Relaxed surfaces of Ti3AlC4 (Pm-3m)

Miller indices refer to the conventional cell with roughly a = 4.3 Å. A slab's termination, or an adsorbate's site, needn't be the most stable one. Unless it was free, the lattice is the bulk crystal's, which may come from another functional.

A (100) slab (2 Al, 8 C and 6 Ti atoms), relaxed in RPBE with the first 8 atoms held:
16
Lattice="4.3497 0 0 0 4.3497 0 0 0 21.2246" pbc="T T F"
C 2.175 0 6.056
C 0 2.175 6.056
Ti 2.175 2.175 6.117
Al 0 0 6.187
C 0 0 8.275
Ti 2.175 0 8.275
Ti 0 2.175 8.275
C 2.175 2.175 8.275
Al 0 0 10.442
C 2.175 0 10.442
C 0 2.175 10.442
Ti 2.175 2.175 10.42
Ti 2.175 0 12.52
Ti 0 2.175 12.52
C 2.175 2.175 12.57
C 0 0 12.737

A (100) slab (2 Al, 8 C and 6 Ti atoms), relaxed in RPBE with the first 8 atoms held:
16
Lattice="4.3497 0 0 0 4.3497 0 0 0 21.2246" pbc="T T F"
C 0 0 5.974
C 2.175 2.175 6.141
Ti 2.175 0 6.191
Ti 0 2.175 6.191
Al 0 0 8.275
C 2.175 0 8.275
C 0 2.175 8.275
Ti 2.175 2.175 8.275
C 0 0 10.426
Ti 2.175 0 10.422
Ti 0 2.175 10.422
C 2.175 2.175 10.467
Al 0 0 12.518
Ti 2.175 2.175 12.597
C 2.175 0 12.658
C 0 2.175 12.658

A (100) slab with H added as an adsorbate (4 Al, 16 C, 1 H and 12 Ti atoms), relaxed in RPBE with the first 16 atoms held:
33
Lattice="4.3497 4.3497 0 -4.3497 4.3497 0 0 0 21.2246" pbc="T T F"
C 0 0 5.974
C 0 4.35 5.974
C -2.175 2.175 6.141
C 2.175 2.175 6.141
Ti 0 2.175 6.191
Ti -2.175 4.35 6.191
Ti 2.175 4.35 6.191
Ti 0 6.525 6.191
Al 0 0 8.275
Ti -2.175 2.175 8.275
C 0 2.175 8.275
Ti 2.175 2.175 8.275
C -2.175 4.35 8.275
Al 0 4.35 8.275
C 2.175 4.35 8.275
C 0 6.525 8.275
Ti -0.001 2.179 10.427
C -4.334 4.35 10.417
Ti -2.178 4.35 10.424
C -0.016 4.35 10.414
Ti 2.176 4.35 10.389
Ti -0.001 6.52 10.427
C 2.175 2.18 10.48
C 2.175 6.519 10.48
Al 0.047 4.35 12.48
Al 4.31 4.35 12.48
Ti 2.18 2.26 12.581
C 2.182 4.35 12.645
Ti 2.18 6.439 12.581
C -0.004 2.184 12.651
C -0.004 6.515 12.651
C -2.194 4.35 12.808
H -2.163 4.35 13.927

A (100) slab with H added as an adsorbate (4 Al, 16 C, 1 H and 12 Ti atoms), relaxed in RPBE with the first 16 atoms held:
33
Lattice="4.3497 4.3497 0 -4.3497 4.3497 0 0 0 21.2246" pbc="T T F"
Ti -2.175 2.175 6.117
C 0 2.175 6.056
Ti 2.175 2.175 6.117
C -2.175 4.35 6.056
C 2.175 4.35 6.056
C 0 6.525 6.056
Al 0 0 6.187
Al 0 4.35 6.187
C 0 0 8.275
C -2.175 2.175 8.275
Ti 0 2.175 8.275
C 2.175 2.175 8.275
Ti -2.175 4.35 8.275
C 0 4.35 8.275
Ti 2.175 4.35 8.275
Ti 0 6.525 8.275
Al 0 0.001 10.361
Ti -2.175 2.175 10.429
Ti 2.175 2.175 10.429
Al 0 4.349 10.448
C 0 2.158 10.465
C -2.192 4.35 10.465
C 2.192 4.35 10.465
C 0 6.542 10.465
Ti 0 2.207 12.511
Ti -2.143 4.35 12.511
Ti 2.143 4.35 12.511
Ti 0 6.494 12.511
C -2.175 2.176 12.572
C 2.175 2.176 12.572
C 0 4.351 12.753
C 0 0.001 12.915
H 0 8.693 14.041

A (100) slab with OH added as an adsorbate (4 Al, 16 C, 1 H, 1 O and 12 Ti atoms), relaxed in RPBE with the first 16 atoms held:
34
Lattice="4.3497 4.3497 0 -4.3497 4.3497 0 0 0 21.2246" pbc="T T F"
C 0 0 5.974
C 0 4.35 5.974
C -2.175 2.175 6.141
C 2.175 2.175 6.141
Ti 0 2.175 6.191
Ti -2.175 4.35 6.191
Ti 2.175 4.35 6.191
Ti 0 6.525 6.191
Al 0 0 8.275
Ti -2.175 2.175 8.275
C 0 2.175 8.275
Ti 2.175 2.175 8.275
C -2.175 4.35 8.275
Al 0 4.35 8.275
C 2.175 4.35 8.275
C 0 6.525 8.275
Ti -0.001 2.178 10.271
Ti -2.172 4.349 10.271
Ti 2.166 4.352 10.365
Ti 0.003 6.515 10.365
C 0.037 0.037 10.459
C -2.166 2.183 10.539
C -0.039 4.31 10.545
C 2.169 2.169 10.56
Al 4.149 4.149 12.393
Al 0.189 4.539 12.551
Ti 2.297 2.297 12.666
C 2.202 4.384 12.728
Ti 2.073 6.423 12.658
C 0.035 6.551 12.728
O 0.889 0.889 13.245
C -0.38 3.07 13.951
C -1.28 3.969 13.951
H 0.867 0.867 14.216

A (100) slab with OH added as an adsorbate (4 Al, 16 C, 1 H, 1 O and 12 Ti atoms), relaxed in RPBE with the first 16 atoms held:
34
Lattice="4.3497 4.3497 0 -4.3497 4.3497 0 0 0 21.2246" pbc="T T F"
C 0 0 5.974
C 0 4.35 5.974
C -2.175 2.175 6.141
C 2.175 2.175 6.141
Ti 0 2.175 6.191
Ti -2.175 4.35 6.191
Ti 2.175 4.35 6.191
Ti 0 6.525 6.191
Al 0 0 8.275
Ti -2.175 2.175 8.275
C 0 2.175 8.275
Ti 2.175 2.175 8.275
C -2.175 4.35 8.275
Al 0 4.35 8.275
C 2.175 4.35 8.275
C 0 6.525 8.275
Ti -2.182 4.348 10.268
Ti 2.18 4.346 10.335
Ti -0.009 2.179 10.367
Ti 0.001 6.519 10.359
C -0.035 4.332 10.485
C -4.307 4.372 10.507
C -2.172 6.521 10.513
C 2.174 6.524 10.507
Al 0.224 4.505 12.468
Al -0.117 8.526 12.506
Ti 2.266 2.271 12.594
Ti 2.056 6.33 12.615
C 2.231 4.345 12.709
C -0.034 6.478 12.734
C -0.063 2.448 12.876
O -2.901 4.776 13.325
C -0.774 3.1 13.742
H -2.272 4.203 13.849

A (100) slab (4 Al, 16 C and 12 Ti atoms), relaxed in RPBE with the first 16 atoms held:
32
Lattice="4.3497 4.3497 0 -4.3497 4.3497 0 0 0 21.2246" pbc="T T F"
C 0 0 5.974
C 0 4.35 5.974
C -2.175 2.175 6.141
C 2.175 2.175 6.141
Ti 0 2.175 6.191
Ti -2.175 4.35 6.191
Ti 2.175 4.35 6.191
Ti 0 6.525 6.191
Al 0 0 8.275
Ti -2.175 2.175 8.275
C 0 2.175 8.275
Ti 2.175 2.175 8.275
C -2.175 4.35 8.275
Al 0 4.35 8.275
C 2.175 4.35 8.275
C 0 6.525 8.275
Ti 0.002 2.175 10.296
Ti -2.175 4.352 10.296
C 0.011 0.011 10.423
Ti 2.188 4.345 10.367
Ti -0.004 6.537 10.367
C -2.163 2.186 10.528
C -0.03 4.319 10.504
C 2.169 2.169 10.563
Al 4.222 4.222 12.415
Al 0.231 4.581 12.468
Ti 2.076 6.426 12.637
Ti 2.288 2.288 12.69
C 2.235 4.382 12.725
C 0.033 6.585 12.725
C -0.399 3.033 13.717
C -1.316 3.951 13.717

A (100) slab with H added as an adsorbate (4 Al, 16 C, 1 H and 12 Ti atoms), relaxed in RPBE with the first 16 atoms held:
33
Lattice="4.3497 4.3497 0 -4.3497 4.3497 0 0 0 21.2246" pbc="T T F"
C 0 0 5.974
C 0 4.35 5.974
C -2.175 2.175 6.141
C 2.175 2.175 6.141
Ti 0 2.175 6.191
Ti -2.175 4.35 6.191
Ti 2.175 4.35 6.191
Ti 0 6.525 6.191
Al 0 0 8.275
Ti -2.175 2.175 8.275
C 0 2.175 8.275
Ti 2.175 2.175 8.275
C -2.175 4.35 8.275
Al 0 4.35 8.275
C 2.175 4.35 8.275
C 0 6.525 8.275
Ti 0.002 2.176 10.289
Ti -2.179 4.349 10.346
Ti -0.001 6.524 10.343
Ti 2.177 4.351 10.359
C -2.169 2.172 10.512
C 2.17 2.179 10.521
C -0.028 4.33 10.491
C -4.32 4.373 10.479
H -2.232 4.266 12.431
Al 0.148 4.568 12.482
Al -0.096 8.489 12.471
Ti 2.253 2.344 12.607
C 2.194 4.359 12.64
Ti 2.111 6.396 12.595
C 0.001 6.525 12.807
C 0.133 1.557 13.353
C -0.128 2.81 13.359

A (100) slab (4 Al, 16 C and 12 Ti atoms), relaxed in RPBE with the first 16 atoms held:
32
Lattice="4.3497 4.3497 0 -4.3497 4.3497 0 0 0 21.2246" pbc="T T F"
C 0 0 5.974
C 0 4.35 5.974
C -2.175 2.175 6.141
C 2.175 2.175 6.141
Ti 0 2.175 6.191
Ti -2.175 4.35 6.191
Ti 2.175 4.35 6.191
Ti 0 6.525 6.191
Al 0 0 8.275
Ti -2.175 2.175 8.275
C 0 2.175 8.275
Ti 2.175 2.175 8.275
C -2.175 4.35 8.275
Al 0 4.35 8.275
C 2.175 4.35 8.275
C 0 6.525 8.275
Ti 0 2.176 10.296
Ti -2.175 4.35 10.305
Ti 0 6.525 10.344
Ti 2.175 4.35 10.356
C -2.167 2.176 10.527
C 2.168 2.175 10.527
C -0.039 4.334 10.488
C -4.311 4.367 10.489
Al 0.142 4.573 12.474
Al -0.143 8.482 12.476
Ti 2.225 2.367 12.629
C 2.175 4.352 12.631
Ti 2.127 6.335 12.628
C 0.002 6.527 12.845
C 0.141 1.547 13.305
C -0.143 2.809 13.306

A (100) slab with N added as an adsorbate (4 Al, 16 C, 1 N and 12 Ti atoms), relaxed in RPBE with the first 16 atoms held:
33
Lattice="4.3497 4.3497 0 -4.3497 4.3497 0 0 0 21.2246" pbc="T T F"
C 0 0 5.974
C 0 4.35 5.974
C -2.175 2.175 6.141
C 2.175 2.175 6.141
Ti 0 2.175 6.191
Ti -2.175 4.35 6.191
Ti 2.175 4.35 6.191
Ti 0 6.525 6.191
Al 0 0 8.275
Ti -2.175 2.175 8.275
C 0 2.175 8.275
Ti 2.175 2.175 8.275
C -2.175 4.35 8.275
Al 0 4.35 8.275
C 2.175 4.35 8.275
C 0 6.525 8.275
C 0 0 10.433
Ti 0.005 2.175 10.423
C 2.175 2.175 10.393
C 0 4.35 10.433
Ti 2.175 4.345 10.423
Ti -2.175 4.354 10.423
Ti -0.005 6.525 10.423
C -2.175 2.175 10.463
Al 0 0 12.542
Al 0 4.35 12.542
Ti -2.175 2.175 12.617
Ti 2.175 2.175 12.639
C -0.028 2.175 12.681
C -2.175 4.322 12.681
C 2.175 4.378 12.681
C 0.028 6.525 12.681
N 2.175 2.175 14.455

A (100) slab with N added as an adsorbate (4 Al, 16 C, 1 N and 12 Ti atoms), relaxed in RPBE with the first 16 atoms held:
33
Lattice="4.3497 4.3497 0 -4.3497 4.3497 0 0 0 21.2246" pbc="T T F"
Ti -2.175 2.175 6.117
C 0 2.175 6.056
Ti 2.175 2.175 6.117
C -2.175 4.35 6.056
C 2.175 4.35 6.056
C 0 6.525 6.056
Al 0 0 6.187
Al 0 4.35 6.187
C 0 0 8.275
C -2.175 2.175 8.275
Ti 0 2.175 8.275
C 2.175 2.175 8.275
Ti -2.175 4.35 8.275
C 0 4.35 8.275
Ti 2.175 4.35 8.275
Ti 0 6.525 8.275
Al 0 0.023 10.407
Ti -2.156 2.175 10.44
C 0 2.175 10.381
Ti 2.156 2.175 10.44
Al 0 4.326 10.407
C -2.175 4.35 10.475
C 2.175 4.35 10.475
C 0 6.525 10.461
Ti 0 6.525 12.545
Ti 0 2.175 12.647
Ti -2.175 4.35 12.552
Ti 2.175 4.35 12.552
C -2.134 6.525 12.577
C 2.134 6.525 12.577
C 0 4.365 12.745
C 0 8.684 12.745
N 0 2.175 14.478

A (100) slab with N added as an adsorbate (4 Al, 16 C, 1 N and 12 Ti atoms), relaxed in RPBE with the first 16 atoms held:
33
Lattice="4.3497 4.3497 0 -4.3497 4.3497 0 0 0 21.2246" pbc="T T F"
C 0 0 5.974
C 0 4.35 5.974
C -2.175 2.175 6.141
C 2.175 2.175 6.141
Ti 0 2.175 6.191
Ti -2.175 4.35 6.191
Ti 2.175 4.35 6.191
Ti 0 6.525 6.191
Al 0 0 8.275
Ti -2.175 2.175 8.275
C 0 2.175 8.275
Ti 2.175 2.175 8.275
C -2.175 4.35 8.275
Al 0 4.35 8.275
C 2.175 4.35 8.275
C 0 6.525 8.275
Ti -2.177 4.35 10.35
Ti 2.173 4.35 10.26
C -2.176 2.179 10.503
Ti -0.001 2.173 10.463
C 0.04 4.35 10.483
C 4.309 4.35 10.48
C -2.176 6.521 10.503
Ti -0.001 6.526 10.463
Al -0.176 4.35 12.548
Ti -2.18 2.333 12.607
Al -4.194 4.35 12.557
Ti -2.18 6.367 12.607
C 0.004 2.165 12.668
C -2.178 4.35 12.699
C 0.004 6.535 12.668
C 1.568 4.35 13.693
N 2.77 4.35 13.712

A (100) slab with Cl added as an adsorbate (4 Al, 16 C, 1 Cl and 12 Ti atoms), relaxed in RPBE with the first 16 atoms held:
33
Lattice="4.3497 4.3497 0 -4.3497 4.3497 0 0 0 21.2246" pbc="T T F"
Ti -2.175 2.175 6.117
C 0 2.175 6.056
Ti 2.175 2.175 6.117
C -2.175 4.35 6.056
C 2.175 4.35 6.056
C 0 6.525 6.056
Al 0 0 6.187
Al 0 4.35 6.187
C 0 0 8.275
C -2.175 2.175 8.275
Ti 0 2.175 8.275
C 2.175 2.175 8.275
Ti -2.175 4.35 8.275
C 0 4.35 8.275
Ti 2.175 4.35 8.275
Ti 0 6.525 8.275
Al 0 0 10.312
Ti -2.175 2.175 10.44
Ti 2.175 2.175 10.44
C 0 2.153 10.472
C -2.197 4.35 10.472
Al 0 4.35 10.453
C 2.197 4.35 10.472
C 0 6.547 10.472
Ti 0 2.212 12.529
Ti -2.138 4.35 12.529
Ti 2.138 4.35 12.529
Ti 0 6.487 12.529
C -2.175 2.175 12.58
C 2.175 2.175 12.58
C 0 4.35 12.753
C 0 0 12.947
Cl 0 0 14.821

A (100) slab with F added as an adsorbate (4 Al, 16 C, 1 F and 12 Ti atoms), relaxed in r2SCAN with the first 16 atoms held:
33
Lattice="4.3144 4.3144 0 -4.3144 4.3144 0 0 0 21.1717" pbc="T T F"
C 0 0 5.985
C 0 4.314 5.985
C -2.157 2.157 6.151
Ti 0 2.157 6.188
C 2.157 2.157 6.151
Ti -2.157 4.314 6.188
Ti 2.157 4.314 6.188
Ti 0 6.472 6.188
Al 0 0 8.257
Ti -2.157 2.157 8.257
C 0 2.157 8.257
Ti 2.157 2.157 8.257
C -2.157 4.314 8.257
Al 0 4.314 8.257
C 2.157 4.314 8.257
C 0 6.472 8.257
Ti -0.004 2.16 10.241
Ti -2.154 4.311 10.241
Ti 2.156 4.307 10.324
Ti -0.008 6.47 10.324
C -0.027 4.288 10.435
C 0.035 0.035 10.473
C 2.141 2.141 10.537
C -2.153 2.161 10.493
Al 4.111 4.111 12.418
Al 0.201 4.516 12.373
Ti 2.227 2.227 12.643
Ti 2.02 6.334 12.57
C 2.169 4.31 12.669
C -0.004 6.483 12.669
F 0.826 0.826 13.323
C -0.441 2.981 13.527
C -1.334 3.874 13.527

A (100) slab with F added as an adsorbate (4 Al, 16 C, 1 F and 12 Ti atoms), relaxed in r2SCAN with the first 16 atoms held:
33
Lattice="4.3144 4.3144 0 -4.3144 4.3144 0 0 0 21.1717" pbc="T T F"
C 0 0 5.985
C 0 4.314 5.985
C -2.157 2.157 6.151
Ti 0 2.157 6.188
C 2.157 2.157 6.151
Ti -2.157 4.314 6.188
Ti 2.157 4.314 6.188
Ti 0 6.472 6.188
Al 0 0 8.257
Ti -2.157 2.157 8.257
C 0 2.157 8.257
Ti 2.157 2.157 8.257
C -2.157 4.314 8.257
Al 0 4.314 8.257
C 2.157 4.314 8.257
C 0 6.472 8.257
Ti 0.004 2.155 10.24
Ti -2.15 4.312 10.24
Ti 2.144 4.313 10.312
Ti -0.001 6.479 10.323
C 0.034 0.038 10.453
C -2.149 2.158 10.486
C -0.038 4.279 10.507
C -2.161 6.461 10.515
Al 4.086 4.192 12.382
Al 0.144 4.548 12.466
Ti 2.289 2.296 12.625
Ti 2.029 6.354 12.565
C 0.064 6.575 12.634
C 2.112 4.309 12.713
F 0.341 1.442 13.005
C -1.359 3.672 13.578
C -1.635 4.874 13.827

A (100) slab (4 Al, 16 C and 12 Ti atoms), relaxed in r2SCAN with the first 16 atoms held:
32
Lattice="4.3144 4.3144 0 -4.3144 4.3144 0 0 0 21.1717" pbc="T T F"
C 0 0 5.985
C 0 4.314 5.985
C -2.157 2.157 6.151
Ti 0 2.157 6.188
C 2.157 2.157 6.151
Ti -2.157 4.314 6.188
Ti 2.157 4.314 6.188
Ti 0 6.472 6.188
Al 0 0 8.257
Ti -2.157 2.157 8.257
C 0 2.157 8.257
Ti 2.157 2.157 8.257
C -2.157 4.314 8.257
Al 0 4.314 8.257
C 2.157 4.314 8.257
C 0 6.472 8.257
Ti 0.001 2.157 10.261
Ti -2.157 4.316 10.261
Ti 2.169 4.309 10.33
Ti -0.005 6.484 10.33
C 0.009 0.009 10.387
C -2.145 2.17 10.496
C 2.15 2.15 10.535
C -0.028 4.286 10.465
Al 4.183 4.183 12.355
Al 0.234 4.549 12.408
Ti 2.265 2.265 12.64
Ti 2.06 6.375 12.583
C 2.217 4.348 12.659
C 0.033 6.531 12.659
C -0.395 3.011 13.62
C -1.303 3.92 13.62

A (100) slab with CO added as an adsorbate (4 Al, 17 C, 1 O and 12 Ti atoms), relaxed in RPBE with the first 16 atoms held:
34
Lattice="4.3497 4.3497 0 -4.3497 4.3497 0 0 0 21.2246" pbc="T T F"
C 0 0 5.974
C 0 4.35 5.974
C -2.175 2.175 6.141
C 2.175 2.175 6.141
Ti 0 2.175 6.191
Ti -2.175 4.35 6.191
Ti 2.175 4.35 6.191
Ti 0 6.525 6.191
Al 0 0 8.275
Ti -2.175 2.175 8.275
C 0 2.175 8.275
Ti 2.175 2.175 8.275
C -2.175 4.35 8.275
Al 0 4.35 8.275
C 2.175 4.35 8.275
C 0 6.525 8.275
Ti -2.165 4.35 10.329
C -4.326 4.35 10.431
C -0.028 4.35 10.442
Ti 2.171 4.35 10.374
Ti 0.001 2.169 10.46
C 2.175 2.177 10.488
Ti 0.001 6.531 10.46
C 2.175 6.522 10.488
Al 0.069 4.35 12.507
Al 4.25 4.35 12.499
C 0.035 2.125 12.635
Ti 2.152 2.296 12.599
Ti 2.151 6.403 12.599
C 0.035 6.575 12.635
C 2.159 4.35 12.661
C -2.013 4.35 13.091
C -2.119 4.349 14.411
O -2.219 4.347 15.592

A (100) slab with CO added as an adsorbate (4 Al, 17 C, 1 O and 12 Ti atoms), relaxed in RPBE with the first 16 atoms held:
34
Lattice="4.3497 4.3497 0 -4.3497 4.3497 0 0 0 21.2246" pbc="T T F"
Ti -2.175 2.175 6.117
C 0 2.175 6.056
Ti 2.175 2.175 6.117
C -2.175 4.35 6.056
C 2.175 4.35 6.056
C 0 6.525 6.056
Al 0 0 6.187
Al 0 4.35 6.187
C 0 0 8.275
C -2.175 2.175 8.275
Ti 0 2.175 8.275
C 2.175 2.175 8.275
Ti -2.175 4.35 8.275
C 0 4.35 8.275
Ti 2.175 4.35 8.275
Ti 0 6.525 8.275
Al 0 0 10.283
Ti -2.175 2.175 10.445
Ti 2.175 2.175 10.445
Al 0 4.35 10.424
C 0 2.148 10.492
C -2.202 4.35 10.492
C 2.202 4.35 10.493
C 0 6.552 10.492
Ti 0 2.24 12.524
Ti -2.11 4.35 12.525
Ti 2.11 4.35 12.524
Ti 0 6.46 12.525
C -2.174 2.174 12.589
C -2.174 6.524 12.589
C 0 4.349 12.747
C 0.001 0 13.204
C 0 8.698 14.531
O 4.348 4.348 15.712

A (100) slab (4 Al, 16 C and 12 Ti atoms), relaxed in RPBE with the first 16 atoms held:
32
Lattice="4.3497 4.3497 0 -4.3497 4.3497 0 0 0 21.2246" pbc="T T F"
C 0 0 5.974
C 0 4.35 5.974
C -2.175 2.175 6.141
C 2.175 2.175 6.141
Ti 0 2.175 6.191
Ti -2.175 4.35 6.191
Ti 2.175 4.35 6.191
Ti 0 6.525 6.191
Al 0 0 8.275
Ti -2.175 2.175 8.275
C 0 2.175 8.275
Ti 2.175 2.175 8.275
C -2.175 4.35 8.275
Al 0 4.35 8.275
C 2.175 4.35 8.275
C 0 6.525 8.275
C -0.001 0 10.422
Ti -0.001 2.176 10.425
Ti -2.177 4.35 10.425
C -0.001 4.35 10.422
Ti 2.175 4.35 10.425
Ti -0.001 6.524 10.425
C 2.174 2.175 10.468
C 2.174 6.524 10.468
Al -0.003 4.35 12.518
Al 4.345 4.35 12.518
Ti 2.173 2.176 12.599
Ti 2.172 6.524 12.598
C -0.001 2.176 12.654
C 2.173 4.35 12.654
C -2.178 4.35 12.653
C -0.001 6.524 12.654

A (221) slab (8 Al, 32 C and 24 Ti atoms), relaxed in r2SCAN with the first 24 atoms held:
64
Lattice="6.1015 0 0 3.0508 9.1523 0 0 0 26.9242" pbc="T T F"
C 3.051 4.068 11.664
C 6.102 4.068 11.664
Ti 4.576 8.644 11.664
Ti 7.627 8.644 11.664
C 1.525 1.525 12.384
C 4.576 1.525 12.384
Ti 3.051 6.102 12.384
Al 6.102 6.102 12.384
Ti 1.525 3.559 13.103
Ti 4.576 3.559 13.103
C 3.051 8.135 13.103
C 6.102 8.135 13.103
Al 3.051 1.017 13.822
Ti 6.102 1.017 13.822
C 4.576 5.593 13.822
C 7.627 5.593 13.822
C 3.051 3.051 14.541
C 6.102 3.051 14.541
Ti 4.576 7.627 14.541
Ti 7.627 7.627 14.541
C 1.525 0.508 15.26
C 4.576 0.508 15.26
Al 3.051 5.085 15.26
Ti 6.102 5.085 15.26
C 6.1 1.193 7.525
Ti 6.1 3.096 8.176
Al 3.05 3.356 8.419
C 3.051 5.249 8.73
Ti 1.41 0.662 8.81
Ti 4.689 0.661 8.81
C 6.097 5.101 8.895
C 1.518 2.586 9.425
C 4.581 2.585 9.427
Ti 6.1 6.995 9.639
Al 3.05 6.998 9.708
C 6.1 9.125 10.012
C 3.049 9.103 10.077
Ti 4.609 4.601 10.28
Ti 7.593 4.601 10.281
C 4.608 6.623 10.918
C 7.59 6.624 10.916
Ti 3.053 2.023 11.016
Al 6.101 2.061 11.046
Ti 1.553 2.514 15.886
Ti 4.529 2.564 15.912
C 6.132 7.096 15.986
C 3.055 7.194 16.234
Al 6.114 0.077 16.467
Ti 3.074 0.056 16.576
C 4.582 4.584 16.798
C 7.588 4.605 16.817
Ti 7.589 6.532 17.294
C 3.032 2.031 17.354
Ti 4.671 6.665 17.413
C 6.034 1.808 17.609
Ti 2.909 3.931 18.129
Al 6.433 3.78 18.323
C 4.759 4.743 18.252
C 6.309 7.68 18.583
C 5.087 8.466 18.569
Ti 1.578 1.415 18.766
Ti 4.442 1.635 18.771
C 6.527 9.023 18.919
C 1.796 3.144 19.571

A (110) slab (4 Al, 16 C and 12 Ti atoms), relaxed in r2SCAN:
32
Lattice="4.3144 0 0 0 6.1015 0 0 0 26.9031" pbc="T T F"
C 0 1.466 7.412
Ti 2.157 1.6 7.513
C 2.157 3.005 8.85
Ti 0 0.112 8.935
C 2.157 0.096 8.884
Al 0 2.896 8.97
C 0 4.547 10.252
Ti 2.157 4.568 10.258
C 0 1.494 10.46
Ti 2.157 1.505 10.494
Ti 0 3.062 11.926
C 2.157 3.063 11.923
C 2.157 6.094 11.928
Al 0 0.019 11.963
C 0 4.588 13.417
Ti 2.157 4.596 13.4
C 0 1.537 13.486
Ti 2.157 1.545 13.503
Al 0 3.07 14.941
Ti 0 0.011 14.977
C 2.157 0.012 14.98
C 2.157 3.043 14.975
C 0 4.545 16.443
Ti 2.157 4.556 16.409
Ti 2.157 1.518 16.645
C 0 1.496 16.651
Al 0 5.947 17.933
C 2.157 3.147 18.019
Ti 0 3.163 17.968
C 2.157 6.056 18.053
Ti 2.157 4.651 19.39
C 0 4.516 19.491

A (320) slab (9 Al, 36 C and 27 Ti atoms), relaxed in r2SCAN with the first 28 atoms held:
72
Lattice="4.3144 0 0 0 15.5559 0 0 0 25.4695" pbc="T T F"
Ti 0 1.795 10.94
C 2.157 1.795 10.94
C 0 9.573 10.94
Ti 2.157 9.573 10.94
Al 0 4.786 11.538
C 2.157 4.786 11.538
C 0 12.564 11.538
Ti 2.157 12.564 11.538
C 0 0 12.136
Ti 2.157 0 12.136
Ti 0 7.778 12.136
C 2.157 7.778 12.136
C 0 2.992 12.735
Ti 2.157 2.992 12.735
Al 0 10.769 12.735
C 2.157 10.769 12.735
C 0 5.983 13.333
Ti 2.157 5.983 13.333
Ti 0 13.761 13.333
C 2.157 13.761 13.333
Al 0 1.197 13.931
C 2.157 1.197 13.931
C 0 8.975 13.931
Ti 2.157 8.975 13.931
Ti 0 4.188 14.53
C 2.157 4.188 14.53
C 0 11.966 14.53
Ti 2.157 11.966 14.53
Ti 0 14.853 7.512
C 2.158 14.866 7.486
C 2.156 2.414 7.84
C 4.314 10.12 7.926
Ti 2.157 9.982 8.027
Al 0 2.35 8.107
C 0 13.155 8.484
Ti 2.157 13.216 8.645
Ti 0 5.333 8.674
C 2.158 5.33 8.657
C 0 0.588 9.068
Ti 2.157 0.61 9.09
C 2.157 8.437 9.129
Al 0 8.492 9.262
C 0 3.619 9.685
Ti 2.158 3.603 9.737
C 2.157 11.349 9.673
Ti 0 11.354 9.657
C 0.001 6.604 10.195
Ti 2.158 6.599 10.257
C 2.157 14.36 10.335
Al 0 14.354 10.407
Al 4.291 7.067 15.036
Ti 2.161 15.017 15.035
C 0.001 14.96 15.113
C 2.147 7.288 15.335
Ti 0.001 10.219 15.495
C 2.158 10.183 15.671
C 0.001 2.365 15.826
Ti 2.16 2.374 15.858
Ti 2.159 5.315 16.327
C 0.001 5.469 16.282
Al 0.023 13.318 16.298
C 2.168 13 16.521
Ti 0.003 0.495 16.837
C 2.161 0.482 16.903
Ti 2.043 8.518 16.878
Al 0.001 3.761 17.313
Ti 2.268 11.217 17.41
C 2.156 3.724 17.516
C 3.816 9.336 17.637
C 0.5 10.174 17.803
Ti 2.162 14.408 18.024
C 0.004 14.446 18.124

A (211) slab (6 Al, 24 C and 18 Ti atoms), relaxed in r2SCAN:
48
Lattice="6.1015 0 0 0 7.4728 0 0 0 25.2682" pbc="T T F"
Ti 4.575 2.154 7.423
C 4.505 4.218 7.487
C 6.009 1.047 8.163
C 3.14 1.185 8.332
Ti 0.074 4.913 8.373
Al 2.973 4.89 8.463
C 4.603 3.684 8.92
Ti 1.529 0.151 9.147
C 1.477 3.791 9.074
Ti 4.576 0.007 9.264
C 3.047 6.214 9.926
Al 0.02 2.464 9.964
Ti 3.043 2.456 9.966
C -0.001 6.21 9.994
C 1.518 1.254 10.813
C 4.576 1.239 10.886
Ti 1.531 4.989 10.934
Ti 4.596 4.977 10.933
C 6.094 3.722 11.732
Ti 0.03 0.005 11.776
Al 3.047 0.021 11.768
C 3.054 3.737 11.756
Ti 4.58 2.469 12.61
C 4.572 6.202 12.634
C 1.521 6.252 12.635
Ti 1.529 2.513 12.658
C 0.004 1.245 13.512
C 3.044 1.26 13.536
Ti 3.081 4.977 13.493
Al 6.098 4.961 13.5
Ti 1.545 0.005 14.336
Ti 4.582 7.466 14.334
C 1.525 3.743 14.382
C 4.569 3.728 14.455
Al 3.071 2.518 15.304
Ti 6.094 2.525 15.302
C 3.05 6.244 15.274
C 6.097 6.241 15.342
Ti 1.526 4.975 16.004
Ti 4.58 4.831 16.121
C 4.527 1.191 16.194
C 1.552 1.298 16.348
Al 6.024 0.092 16.805
Ti 3.125 0.069 16.895
C 0.089 3.797 16.936
C 2.959 3.935 17.105
C 1.454 0.764 17.781
Ti 1.524 2.828 17.845
